Relaxed structures from a DFT study of an ordered monolayer of the aminosilane C16H21NSi (O-H* + R-SiMe2(NMe2) → O-SiMe2R* + HNMe2, R = biphenyl-4-yl) on hydroxylated α-Al2O3(0001), with 15.3 bridging OH per nm²

They can include metastable forms, forms that only their symmetry keeps from distorting, and reference structures, such as a clean host or a free molecule. Many lattices were held, and may come from another functional. Learned potentials proposed many of the starting structures, and made any amorphous part.

A slab (35 Al, 28 C, 43 H, 60 O and 2 Si atoms), relaxed in rev-vdW-DF2 with the first 25 atoms held:
168
Lattice="-9.881 7.7793 0 -2.6948 -7.7793 0 0 0 42" pbc="T T F"
Al -2.694 -7.779 1
Al -3.592 -3.111 1
Al -8.084 -1.556 1
Al -4.49 1.556 1
Al -8.982 3.112 1
O -5.887 -5.154 1.137
O -3.316 -4.77 1.137
O -7.807 -3.214 1.137
O -5.167 -2.522 1.137
O -2.294 -2.043 1.137
O -9.658 -0.966 1.137
O -6.786 -0.487 1.137
O -4.214 -0.102 1.137
O -1.574 0.59 1.137
O -11.277 1.069 1.137
O -8.705 1.453 1.137
O -6.065 2.146 1.137
O -10.557 3.702 1.137
O -7.684 4.181 1.137
O -9.604 6.121 1.137
Al -1.796 -5.186 2.002
Al -6.287 -3.63 2.002
Al -2.694 -0.518 2.002
Al -7.185 1.038 2.002
Al -8.084 5.705 2.002
Al -4.49 -5.705 2.3
Al -0.898 -2.591 2.3
Al -5.389 -1.036 2.303
Al -9.881 0.518 2.299
Al -6.285 3.63 2.3
O -2.914 -6.156 3.301
O -4.892 -4.115 3.298
O -2.078 -3.732 3.295
O -6.571 -2.183 3.295
O -3.807 -1.488 3.299
O -1.294 -0.996 3.301
O -11.067 -0.626 3.303
O -8.301 0.068 3.286
O -5.784 0.565 3.308
O -2.969 0.938 3.307
O -10.279 2.111 3.291
O -7.461 2.488 3.301
O -4.707 3.171 3.305
O -9.204 4.738 3.297
O -6.685 5.22 3.289
Al -2.696 -7.775 4.193
Al -3.592 -3.115 4.172
Al -8.089 -1.555 4.168
Al -4.48 1.554 4.2
Al -8.983 3.111 4.165
Al -1.801 -5.19 4.639
Al -6.291 -3.632 4.64
Al -2.69 -0.515 4.646
Al -7.181 1.038 4.641
Al -8.092 5.708 4.638
O -3.325 -4.545 5.49
O -7.812 -3.03 5.509
O -4.969 -2.628 5.485
O -2.452 -2.135 5.52
O -9.459 -1.082 5.471
O -6.968 -0.605 5.471
O -4.213 0.129 5.498
O -1.387 0.473 5.531
O -11.462 0.957 5.5
O -8.706 1.667 5.49
O -3.4 2.534 5.548
O -10.373 3.586 5.492
O -7.88 4.068 5.479
O -9.621 6.341 5.533
O -5.879 2.053 5.56
Al -4.49 -5.695 6.444
Al -5.384 -1.045 6.42
Al -9.866 0.496 6.42
Al -6.331 3.638 6.432
Al -10.756 5.175 6.464
Al -9.025 3.104 6.745
Al -2.705 -7.767 6.809
Al -3.587 -3.077 6.759
Al -8.066 -1.549 6.757
Al -4.518 1.58 6.828
O -4.766 -4.176 7.626
O -2.047 -3.585 7.577
H -6.305 -2.962 7.64
O -6.536 -2.004 7.63
O -11.006 -0.485 7.575
O -5.684 0.403 7.6
O -2.951 1.082 7.618
O -7.494 2.656 7.638
O -6.553 5.113 7.58
H -8.619 5.286 7.649
O -3.103 -6.206 7.677
H -2.336 -5.581 7.663
O -3.975 -1.549 7.668
H -3.252 -0.88 7.654
O -8.481 -0.025 7.664
H -7.707 0.587 7.701
O -10.149 1.987 7.655
O -9.366 4.639 7.664
O -1.029 -1.095 7.898
O -4.923 2.998 7.977
H -1.877 -3.445 8.52
H -10.814 -0.343 8.517
H -5.495 0.019 8.472
H -2.748 1.272 8.547
H -9.791 1.671 8.505
H -7.49 3.05 8.526
H -6.353 4.994 8.522
H -4.569 -4.362 8.561
Si -0.952 -1.152 9.562
Si -5.113 2.949 9.63
H -5.866 -2.485 9.651
H -2.171 -6.267 9.772
H -3.243 -0.214 9.945
H -6.775 1.087 9.886
H -10.432 4.163 9.958
H -7.379 4.198 10.046
H -2.297 -3.219 10.202
H -8.668 -2.493 10.247
H -1.964 1.036 10.195
C -1.26 -2.856 10.324
C -2.23 -0.025 10.331
H -5.15 0.473 10.299
C -6.315 4.239 10.342
C -11.526 0.806 10.42
C -5.812 1.353 10.352
C -9.249 7.236 10.449
C -5.618 -3.137 10.496
C -6.28 -4.371 10.66
H -10.134 2.303 11.075
H -4.122 -1.772 11.207
C -10.439 1.257 11.167
C -8.558 6.397 11.342
H -1.132 -2.754 11.415
C -4.633 -2.719 11.389
H -2.229 -0.198 11.42
H -6.005 1.532 11.422
H -6.298 4.021 11.424
H -8.856 5.352 11.45
C -5.935 -5.129 11.796
C -9.73 0.395 12.024
H -3.759 1.711 12
C -10.188 -0.928 12.118
C -4.253 -3.512 12.485
C -4.938 -4.721 12.682
H -9.703 -1.622 12.81
C -8.551 0.858 12.791
H -7.613 -1.096 12.902
H -9.159 2.938 12.854
C -8.389 2.214 13.131
H -3.602 -0.982 13.249
C -7.547 -0.044 13.192
C -3.141 -3.092 13.366
H -4.697 -5.345 13.548
C -2.91 -1.732 13.64
H -2.386 -5.098 13.669
C -7.275 2.649 13.849
C -2.249 -4.038 13.901
C -6.439 0.389 13.919
H -7.18 3.707 14.11
H -5.677 -0.336 14.219
C -6.294 1.738 14.25
C -1.816 -1.329 14.405
H -1.652 -0.266 14.6
C -11.043 4.143 14.679
H -5.423 2.08 14.814
C -0.935 -2.28 14.927
H -10.359 3.392 15.08
H -9.959 5.814 15.526

A slab (35 Al, 28 C, 43 H, 60 O and 2 Si atoms), relaxed in rev-vdW-DF2 with the first 25 atoms held:
168
Lattice="-9.881 7.7793 0 -2.6948 -7.7793 0 0 0 42" pbc="T T F"
Al -2.694 -7.779 1
Al -3.592 -3.111 1
Al -8.084 -1.556 1
Al -4.49 1.556 1
Al -8.982 3.112 1
O -5.887 -5.154 1.137
O -3.316 -4.77 1.137
O -7.807 -3.214 1.137
O -5.167 -2.522 1.137
O -2.294 -2.043 1.137
O -9.658 -0.966 1.137
O -6.786 -0.487 1.137
O -4.214 -0.102 1.137
O -1.574 0.59 1.137
O -11.277 1.069 1.137
O -8.705 1.453 1.137
O -6.065 2.146 1.137
O -10.557 3.702 1.137
O -7.684 4.181 1.137
O -9.604 6.121 1.137
Al -1.796 -5.186 2.002
Al -6.287 -3.63 2.002
Al -2.694 -0.518 2.002
Al -7.185 1.038 2.002
Al -8.084 5.705 2.002
Al -4.491 -5.702 2.301
Al -0.899 -2.595 2.301
Al -5.389 -1.036 2.299
Al -9.88 0.519 2.3
Al -6.288 3.631 2.301
O -2.913 -6.158 3.306
O -4.888 -4.109 3.298
O -2.086 -3.742 3.304
O -6.566 -2.176 3.296
O -3.817 -1.487 3.297
O -1.295 -1.003 3.29
O -11.061 -0.626 3.295
O -8.299 0.072 3.301
O -5.785 0.568 3.297
O -2.973 0.936 3.294
O -10.279 2.104 3.296
O -7.468 2.496 3.301
O -4.708 3.181 3.304
O -9.197 4.732 3.302
O -6.685 5.224 3.3
Al -3.6 -3.109 4.189
Al -8.079 -1.553 4.178
Al -4.485 1.562 4.179
Al -8.987 3.107 4.18
Al -9.88 7.769 4.173
Al -1.812 -5.197 4.645
Al -6.294 -3.628 4.647
Al -2.701 -0.516 4.629
Al -7.173 1.052 4.643
Al -8.074 5.701 4.639
O -3.351 -4.564 5.534
O -7.807 -2.978 5.5
O -4.986 -2.645 5.526
O -2.496 -2.154 5.47
O -9.467 -1.063 5.495
O -6.946 -0.587 5.494
O -4.221 0.139 5.482
O -1.38 0.463 5.494
O -11.451 0.943 5.508
O -8.684 1.688 5.516
O -5.901 2.062 5.535
O -3.355 2.528 5.51
O -10.369 3.576 5.476
O -7.871 4.082 5.54
O -9.602 6.33 5.502
Al -0.938 -2.608 6.381
Al -5.356 -1.018 6.432
Al -9.851 0.518 6.413
Al -4.479 -5.743 6.458
Al -6.301 3.679 6.509
Al -3.652 -3.122 6.815
Al -8.032 -1.531 6.767
Al -0.006 -0.013 6.765
Al -4.513 1.609 6.764
Al -9.006 3.136 6.781
O -2.064 -3.601 7.526
O -6.497 -2.016 7.617
O -3.957 -1.527 7.634
O -1.185 -1.104 7.644
H -3.16 -0.943 7.618
O -8.471 0.006 7.65
O -2.967 1.104 7.581
O -10.157 1.973 7.64
O -4.889 3.148 7.626
O -3.084 -6.266 7.671
H -2.336 -5.622 7.671
H -6.871 -3.953 7.684
O -9.147 -2.61 7.7
O -11.033 -0.547 7.67
O -5.66 0.478 7.654
H -7.694 0.611 7.695
O -9.514 4.645 7.659
H -9.951 -2.058 7.796
O -7.532 2.824 7.85
H -8.893 5.382 7.816
O -4.665 -4.193 7.947
H -1.798 -3.492 8.449
H -0.897 -1.386 8.531
H -5.348 0.178 8.526
H -2.782 1.246 8.522
H -9.773 1.695 8.491
H -6.379 -1.855 8.57
H -10.919 -0.212 8.58
Si -7.477 3.057 9.512
Si -4.492 -4.294 9.605
H -4.13 -1.32 9.783
H -2.048 -4.88 9.882
H -5.396 1.822 9.914
H -8.291 0.728 10.012
H -1.673 1.021 10.033
H -5.095 3.567 10
H -2.34 -3.104 10.131
C -2.743 -4.12 10.275
H -3.384 1.562 10.258
H -9.643 1.869 10.28
C -5.804 2.778 10.264
C -8.095 4.688 10.283
C -5.022 -5.938 10.378
H -8.866 -2.099 10.443
C -8.548 1.743 10.356
H -10.152 4.048 10.354
C -5.317 -2.914 10.641
C -4.833 -1.589 10.576
C -9.445 4.821 10.65
C -9.929 -2.062 10.702
H -2.811 -4.265 11.365
H -4.823 0.395 11.401
H -8.314 1.809 11.435
H -5.93 2.736 11.36
C -9.923 5.905 11.381
H -4.844 -5.842 11.463
C -10.392 -0.987 11.467
C -5.22 -0.616 11.496
H -1.111 -1.822 11.612
C -6.174 -3.203 11.721
H -9.67 -0.243 11.805
C -9.051 6.911 11.838
H -6.534 -4.221 11.872
H -10.546 1.555 12.318
C -6.123 -0.904 12.532
C -6.584 -2.227 12.632
C -12.226 0.238 12.704
C -11.485 1.425 12.857
H -7.256 -2.507 13.448
H -1.452 -0.784 13.357
C -0.86 0.132 13.418
H -4.685 1.246 13.393
C -6.561 0.163 13.459
C -2.057 -5.316 13.671
H -8.542 -0.655 13.768
C -5.709 1.237 13.777
H -11.338 3.374 13.759
C -7.856 0.161 14.008
C -4.013 -6.607 14.225
C -3.269 -5.431 14.355
C -6.144 2.281 14.592
H -2.26 1.059 14.768
C -8.293 1.208 14.82
H -5.462 3.102 14.829
H -3.629 -4.614 14.985
C -7.442 2.277 15.109
H -9.311 1.195 15.214
H -7.786 3.1 15.74

A slab (35 Al, 28 C, 43 H, 60 O and 2 Si atoms), relaxed in rev-vdW-DF2 with the first 25 atoms held:
168
Lattice="-9.881 7.7793 0 -2.6948 -7.7793 0 0 0 42" pbc="T T F"
Al -2.694 -7.779 1
Al -3.592 -3.111 1
Al -8.084 -1.556 1
Al -4.49 1.556 1
Al -8.982 3.112 1
O -5.887 -5.154 1.137
O -3.316 -4.77 1.137
O -7.807 -3.214 1.137
O -5.167 -2.522 1.137
O -2.294 -2.043 1.137
O -9.658 -0.966 1.137
O -6.786 -0.487 1.137
O -4.214 -0.102 1.137
O -1.574 0.59 1.137
O -11.277 1.069 1.137
O -8.705 1.453 1.137
O -6.065 2.146 1.137
O -10.557 3.702 1.137
O -7.684 4.181 1.137
O -9.604 6.121 1.137
Al -1.796 -5.186 2.002
Al -6.287 -3.63 2.002
Al -2.694 -0.518 2.002
Al -7.185 1.038 2.002
Al -8.084 5.705 2.002
Al -4.49 -5.702 2.301
Al -0.898 -2.594 2.302
Al -5.388 -1.036 2.299
Al -9.881 0.519 2.299
Al -6.289 3.63 2.301
O -2.915 -6.154 3.304
O -4.888 -4.108 3.303
O -2.085 -3.739 3.307
O -6.565 -2.177 3.297
O -3.817 -1.488 3.301
O -1.296 -1 3.291
O -11.06 -0.624 3.29
O -8.299 0.071 3.296
O -5.787 0.565 3.296
O -2.974 0.936 3.295
O -10.277 2.107 3.295
O -7.468 2.492 3.302
O -4.709 3.178 3.304
O -9.195 4.731 3.302
O -6.685 5.221 3.295
Al -3.596 -3.108 4.196
Al -8.082 -1.554 4.169
Al -4.486 1.556 4.175
Al -8.986 3.107 4.185
Al -9.876 7.775 4.174
Al -1.807 -5.188 4.646
Al -6.292 -3.628 4.643
Al -2.697 -0.518 4.633
Al -7.183 1.047 4.64
Al -8.077 5.7 4.641
O -3.347 -4.554 5.54
O -7.813 -2.982 5.493
O -4.988 -2.648 5.538
O -2.49 -2.151 5.487
O -9.466 -1.061 5.48
O -6.955 -0.59 5.493
O -4.224 0.131 5.484
O -1.384 0.467 5.496
O -11.458 0.956 5.496
O -8.688 1.681 5.526
O -5.898 2.05 5.532
O -3.36 2.528 5.512
O -10.363 3.582 5.48
O -7.858 4.066 5.529
O -9.603 6.342 5.487
Al -4.479 -5.737 6.45
Al -0.904 -2.594 6.394
Al -5.374 -1.03 6.428
Al -9.876 0.518 6.428
Al -6.286 3.655 6.476
Al -8.083 -1.521 6.748
Al -3.631 -3.118 6.827
Al -0.01 0.003 6.772
Al -4.51 1.593 6.761
Al -8.996 3.136 6.791
O -2.032 -3.582 7.544
O -9.247 -2.611 7.611
O -6.546 -2.017 7.62
H -3.182 -0.942 7.65
O -11.04 -0.474 7.62
O -5.664 0.468 7.65
O -2.965 1.1 7.576
O -10.159 2.004 7.646
O -4.886 3.138 7.633
O -9.422 4.689 7.634
O -3.093 -6.241 7.662
H -2.33 -5.613 7.663
H -6.861 -3.968 7.663
O -3.976 -1.532 7.659
O -1.168 -1.101 7.667
O -8.485 -0.001 7.664
H -7.704 0.599 7.688
H -8.662 5.317 7.673
O -7.517 2.772 7.867
O -4.661 -4.19 7.956
H -1.793 -3.453 8.472
H -0.785 -1.423 8.504
H -5.33 0.156 8.509
H -2.77 1.22 8.518
H -9.811 1.691 8.499
H -9.063 -2.734 8.556
H -6.414 -1.824 8.565
H -10.861 -0.313 8.561
Si -7.452 2.866 9.533
Si -4.487 -4.366 9.607
H -4.546 -1.365 9.743
H -2.026 -4.812 9.91
H -1.555 0.933 9.918
H -5.305 1.676 9.874
H -8.272 0.54 10.019
H -5.06 3.41 10.038
H -2.407 -3.048 10.13
C -2.757 -4.082 10.292
H -3.257 1.392 10.314
H -9.612 1.685 10.293
C -2.204 1.715 10.346
C -5.758 2.597 10.26
H -10.103 3.957 10.291
C -8.015 4.501 10.341
C -8.519 1.554 10.369
C -5.167 -1.715 10.576
C -9.377 4.69 10.639
C -5.424 -3.097 10.686
H -8.747 -2.381 10.663
C -7.135 5.485 10.825
H -4.633 -5.997 11.414
H -2.821 -4.218 11.384
H -5.439 0.262 11.373
H -8.279 1.621 11.446
H -5.878 2.519 11.354
C -9.839 5.778 11.373
C -5.648 -0.799 11.511
H -1.031 -1.907 11.564
C -10.281 -1.197 11.567
C -6.149 -3.5 11.825
C -8.948 6.746 11.875
H -6.34 -4.561 11.999
H -9.549 -0.487 11.951
H -10.472 1.414 12.289
C -6.404 -1.211 12.621
C -12.127 0.084 12.723
C -6.635 -2.589 12.764
C -11.409 1.288 12.834
H -5.276 1.162 13.341
H -1.313 -0.967 13.424
C -0.75 -0.031 13.452
C -1.998 -5.439 13.619
H -7.185 -2.959 13.633
C -6.931 -0.214 13.58
H -11.299 3.266 13.678
C -6.248 0.994 13.813
H -8.71 -1.344 14.078
C -3.921 -6.757 14.231
C -3.204 -5.56 14.313
C -8.15 -0.422 14.25
C -6.78 1.971 14.652
H -2.159 0.902 14.787
H -6.231 2.903 14.816
H -3.58 -4.732 14.918
C -8.683 0.555 15.091
C -8.006 1.76 15.289
H -9.645 0.382 15.578
H -8.426 2.529 15.94

A slab (35 Al, 15 H and 60 O atoms), relaxed in rev-vdW-DF2 with the first 25 atoms held:
110
Lattice="-9.881 7.7793 0 -2.6948 -7.7793 0 0 0 42" pbc="T T F"
Al -2.694 -7.779 1
Al -3.592 -3.111 1
Al -8.084 -1.556 1
Al -4.49 1.556 1
Al -8.982 3.112 1
O -5.887 -5.154 1.137
O -3.316 -4.77 1.137
O -7.807 -3.214 1.137
O -5.167 -2.522 1.137
O -2.294 -2.043 1.137
O -9.658 -0.966 1.137
O -6.786 -0.487 1.137
O -4.214 -0.102 1.137
O -1.574 0.59 1.137
O -11.277 1.069 1.137
O -8.705 1.453 1.137
O -6.065 2.146 1.137
O -10.557 3.702 1.137
O -7.684 4.181 1.137
O -9.604 6.121 1.137
Al -1.796 -5.186 2.002
Al -6.287 -3.63 2.002
Al -2.694 -0.518 2.002
Al -7.185 1.038 2.002
Al -8.084 5.705 2.002
Al -4.492 -5.704 2.3
Al -0.898 -2.594 2.299
Al -5.389 -1.036 2.3
Al -9.879 0.519 2.301
Al -6.286 3.631 2.302
O -2.91 -6.16 3.302
O -4.888 -4.111 3.294
O -2.078 -3.737 3.298
O -6.569 -2.177 3.296
O -3.81 -1.489 3.297
O -1.295 -1.003 3.298
O -11.063 -0.623 3.301
O -8.301 0.07 3.301
O -5.785 0.561 3.297
O -2.974 0.933 3.296
O -10.279 2.109 3.302
O -7.468 2.494 3.299
O -4.708 3.181 3.299
O -9.203 4.735 3.302
O -6.687 5.226 3.299
Al -3.594 -3.116 4.179
Al -8.08 -1.554 4.183
Al -0.002 -0.006 4.177
Al -4.488 1.56 4.183
Al -8.981 3.112 4.183
Al -1.803 -5.194 4.641
Al -6.292 -3.628 4.643
Al -2.702 -0.517 4.636
Al -7.176 1.046 4.642
Al -8.083 5.706 4.638
O -3.323 -4.556 5.502
O -7.808 -2.986 5.501
O -4.981 -2.631 5.502
O -2.489 -2.154 5.496
O -9.473 -1.067 5.502
O -6.958 -0.59 5.501
O -4.214 0.127 5.5
O -1.385 0.474 5.5
O -11.454 0.95 5.519
O -8.696 1.686 5.507
O -5.885 2.051 5.51
O -3.371 2.519 5.499
O -10.377 3.581 5.509
O -7.882 4.088 5.519
O -9.607 6.33 5.519
Al -4.491 -5.716 6.438
Al -0.935 -2.613 6.423
Al -5.37 -1.026 6.441
Al -9.851 0.519 6.415
Al -6.293 3.656 6.472
Al -3.639 -3.095 6.779
Al -8.053 -1.543 6.781
Al -0.02 0.004 6.767
Al -4.518 1.598 6.779
Al -9.006 3.137 6.785
O -2.1 -3.605 7.614
O -6.518 -2.031 7.611
O -1.186 -1.11 7.643
O -2.973 1.088 7.625
O -3.098 -6.255 7.694
H -2.348 -5.613 7.711
O -4.753 -4.238 7.675
H -6.875 -4.01 7.744
O -9.18 -2.64 7.698
O -3.996 -1.554 7.684
H -3.225 -0.937 7.698
O -11.048 -0.538 7.674
O -8.488 -0.005 7.671
O -5.657 0.458 7.658
H -7.725 0.621 7.726
O -10.135 1.97 7.676
O -7.474 2.695 7.672
O -4.916 3.118 7.674
O -9.495 4.629 7.723
H -8.886 5.384 7.826
H -7.283 5.701 7.765
H -4.358 -4.515 8.52
H -1.874 -3.398 8.533
H -0.911 -1.355 8.542
H -5.301 0.183 8.521
H -2.809 1.35 8.544
H -9.685 1.69 8.495
H -7.256 3.092 8.533
H -6.388 -1.848 8.554
H -10.92 -0.134 8.551
